Relaxed point defects in Pb3Ru3O10 (I41/amd)

Each is one defect in a periodic cell, named by the atoms that it adds and removes. Nearby atoms may have rearranged, and its site needn't be the most stable one. Unless it was free, the lattice is the bulk crystal's, which may come from another functional.

One O vacancy (O159Pb48Ru48), relaxed in r2SCAN:
255
Lattice="-7.2842 -7.2842 0 -7.2842 7.2842 0 0 0 -31.041" pbc="T T T"
O -9.548 -2.264 -31.032
O -2.265 -2.262 -31.032
O -12.361 -2.206 -31.032
O -5.077 -2.208 -31.033
O -9.492 2.208 -31.033
O -2.208 2.206 -31.032
O -12.304 2.262 -31.032
O -5.02 2.264 -31.032
O -7.284 -3.643 -30.457
O -7.285 3.643 -30.457
Pb -12.769 -0.042 -29.827
Pb -9.084 0.042 -29.829
Pb -5.484 -0.042 -29.829
Pb -1.8 0.042 -29.827
Ru -5.455 -3.655 -29.718
Ru -9.114 -3.63 -29.718
Ru -5.455 3.63 -29.718
Ru -9.113 3.655 -29.718
O -3.642 -3.642 -28.979
O -3.642 3.642 -28.98
O -10.926 0 -28.679
O -3.643 -0.001 -28.68
O -8.743 -5.11 -28.452
O -5.825 -2.176 -28.453
O -8.744 2.176 -28.453
O -5.825 5.11 -28.452
O -5.871 -5.048 -28.435
O -8.697 -2.236 -28.438
O -5.871 2.236 -28.438
O -8.698 5.048 -28.435
O -7.284 0 -27.815
O 0 0 -27.818
Pb -10.935 -1.823 -27.15
Ru -7.295 -1.822 -27.15
Ru -7.273 1.822 -27.15
Pb -3.634 1.823 -27.15
Ru -7.273 -5.463 -27.148
Pb -3.655 -1.824 -27.149
Pb -10.913 1.824 -27.149
Ru -7.296 5.463 -27.148
O -7.284 -3.641 -26.465
O -7.284 3.641 -26.465
O -5.871 -5.87 -25.855
O -8.698 -1.41 -25.861
O -1.414 -1.414 -25.855
O -5.87 1.411 -25.861
O -8.74 -5.815 -25.838
O -5.827 -1.473 -25.841
O -8.741 1.473 -25.841
O -5.828 5.815 -25.839
O -3.642 -3.642 -25.593
O -3.642 3.642 -25.597
O -10.932 0 -25.316
O -3.637 0.001 -25.316
Ru -12.743 0.015 -24.58
Ru -9.117 -0.011 -24.589
Ru -5.451 0.011 -24.589
Ru -1.826 -0.015 -24.58
Pb -9.071 -3.695 -24.474
Pb -5.495 -3.617 -24.468
Pb -9.073 3.617 -24.468
Pb -5.497 3.695 -24.474
O -7.284 0 -23.836
O 0 -0.001 -23.82
O -9.543 -1.38 -23.272
O -5.074 -1.435 -23.271
O -2.233 -1.382 -23.252
O -12.335 1.382 -23.252
O -9.495 1.435 -23.271
O -5.026 1.381 -23.272
O -12.393 -1.434 -23.245
O -2.176 1.434 -23.245
O -3.642 -3.642 -22.692
O -3.642 3.642 -22.7
Pb -7.244 -1.844 -22.086
Pb -7.324 1.845 -22.086
Pb -7.356 -5.513 -21.965
Ru -10.908 -1.815 -21.965
Ru -3.63 -1.813 -21.962
Ru -10.939 1.813 -21.962
Ru -3.66 1.815 -21.965
Pb -7.212 5.513 -21.966
O -10.939 -0.002 -21.21
O -3.63 0.002 -21.211
O -7.284 0 -20.927
O -9.468 -5.078 -20.706
O -9.503 -2.217 -20.688
O -5.119 -2.175 -20.702
O -2.243 -2.241 -20.685
O -12.326 2.241 -20.686
O -9.449 2.175 -20.702
O -5.065 2.217 -20.689
O -5.101 5.079 -20.706
O -7.284 -3.672 -20.1
O -7.285 3.672 -20.1
Ru -9.105 -3.618 -19.401
Ru -5.461 -3.641 -19.402
Pb -12.832 -0.006 -19.405
Pb -9.117 0.018 -19.425
Pb -5.451 -0.018 -19.425
Pb -1.736 0.005 -19.405
Ru -9.107 3.641 -19.402
Ru -5.463 3.618 -19.401
O -3.642 -3.642 -18.714
O -3.642 3.642 -18.718
O -8.748 -5.114 -18.113
O -5.864 -5.077 -18.121
O -8.688 -2.227 -18.118
O -5.811 -2.18 -18.101
O -8.758 2.179 -18.101
O -5.88 2.228 -18.118
O -8.704 5.077 -18.121
O -5.821 5.114 -18.113
O -11.126 0.011 -18.004
O -3.442 -0.011 -18.005
O -7.284 0 -17.568
O 0 0 -17.554
Ru -7.269 -5.462 -16.823
Pb -11.019 -1.83 -16.77
Ru -7.296 -1.806 -16.839
Pb -3.629 -1.844 -16.766
Pb -10.94 1.844 -16.765
Ru -7.273 1.806 -16.839
Pb -3.549 1.83 -16.77
Ru -7.3 5.462 -16.823
O -7.281 -3.639 -16.11
O -7.287 3.639 -16.11
O -8.721 -5.846 -15.53
O -8.666 -1.38 -15.531
O -5.847 -1.431 -15.533
O -1.387 -1.386 -15.526
O -13.181 1.386 -15.526
O -8.721 1.431 -15.533
O -5.902 1.379 -15.531
O -5.847 5.846 -15.53
O -10.928 0 -14.988
O -3.641 0 -14.988
Pb -9.137 -3.666 -14.317
Pb -5.432 -3.575 -14.318
Pb -9.136 3.575 -14.318
Pb -5.431 3.666 -14.317
Ru -12.752 0.011 -14.212
Ru -9.096 -0.012 -14.224
Ru -5.472 0.012 -14.224
Ru -1.816 -0.011 -14.212
O -7.284 0 -13.482
O 0 0 -13.48
O -7.285 -3.635 -13.19
O -7.283 3.635 -13.19
O -12.383 -1.47 -12.954
O -5.098 -1.469 -12.957
O -9.471 1.469 -12.957
O -2.185 1.47 -12.954
O -9.516 -1.409 -12.942
O -2.231 -1.405 -12.935
O -12.337 1.405 -12.935
O -5.052 1.409 -12.942
O -3.642 -3.642 -12.324
O -3.642 3.642 -12.328
Pb -7.293 -5.463 -11.652
Pb -7.275 5.463 -11.652
Ru -10.915 -1.82 -11.647
Pb -7.276 -1.818 -11.644
Ru -3.631 -1.82 -11.645
Ru -10.938 1.82 -11.645
Pb -7.293 1.818 -11.644
Ru -3.653 1.82 -11.647
O -10.925 0 -10.978
O -3.643 0 -10.978
O -5.055 -5.048 -10.359
O -9.513 -2.238 -10.361
O -5.055 2.238 -10.361
O -9.513 5.048 -10.359
O -12.386 -2.175 -10.343
O -5.102 -2.174 -10.343
O -9.467 2.174 -10.343
O -2.182 2.175 -10.343
O -7.284 0 -10.106
O 0 0 -10.116
O -7.284 -3.642 -9.816
O -7.284 3.642 -9.816
Ru -5.472 -3.654 -9.078
Ru -9.096 -3.63 -9.079
Ru -5.472 3.63 -9.079
Ru -9.097 3.654 -9.078
Pb -12.727 -0.044 -8.968
Pb -9.127 0.044 -8.963
Pb -5.441 -0.043 -8.963
Pb -1.842 0.044 -8.968
O -3.642 -3.642 -8.338
O -3.642 3.642 -8.339
O -8.718 -5.077 -7.763
O -5.906 -5.02 -7.763
O -8.662 -2.264 -7.763
O -5.85 -2.207 -7.763
O -8.718 2.207 -7.763
O -5.907 2.264 -7.763
O -8.662 5.021 -7.763
O -5.85 5.077 -7.763
O -7.284 0 -7.188
O 0 0 -7.19
Pb -10.97 -1.799 -6.557
Pb -3.684 -1.798 -6.556
Pb -10.884 1.798 -6.556
Pb -3.598 1.799 -6.557
Ru -7.272 -5.454 -6.447
Ru -7.296 -1.83 -6.446
Ru -7.272 1.83 -6.446
Ru -7.296 5.454 -6.447
O -7.284 -3.642 -5.71
O -7.284 3.642 -5.71
O -3.642 -3.642 -5.414
O -3.642 3.642 -5.414
O -5.879 -5.873 -5.166
O -13.1 -1.459 -5.183
O -5.816 -1.459 -5.183
O -8.69 -1.412 -5.166
O -5.879 1.412 -5.166
O -8.753 1.459 -5.183
O -1.469 1.459 -5.183
O -8.69 5.873 -5.166
O -10.926 0 -4.55
O -3.642 0 -4.55
Pb -9.105 -3.651 -3.877
Pb -5.463 -3.633 -3.877
Ru -12.747 0.011 -3.877
Ru -9.105 -0.011 -3.877
Ru -5.463 0.011 -3.877
Ru -1.821 -0.011 -3.877
Pb -9.105 3.633 -3.877
Pb -5.463 3.651 -3.877
O -7.284 0 -3.205
O 0 0 -3.205
O -12.395 -1.459 -2.571
O -5.111 -1.459 -2.571
O -9.521 -1.412 -2.588
O -2.237 -1.411 -2.588
O -12.332 1.411 -2.588
O -5.047 1.412 -2.588
O -9.458 1.459 -2.571
O -2.174 1.459 -2.571
O -7.284 -3.642 -2.34
O -7.284 3.642 -2.34
O -3.642 -3.642 -2.043
O -3.642 3.642 -2.044
Ru -10.914 -1.83 -1.308
Ru -3.63 -1.83 -1.307
Ru -10.938 1.83 -1.307
Ru -3.654 1.83 -1.308
Pb -7.328 -5.487 -1.198
Pb -7.24 -1.798 -1.198
Pb -7.328 1.798 -1.198
Pb -7.24 5.487 -1.198
O -10.925 0 -0.564
O -3.643 0 -0.564
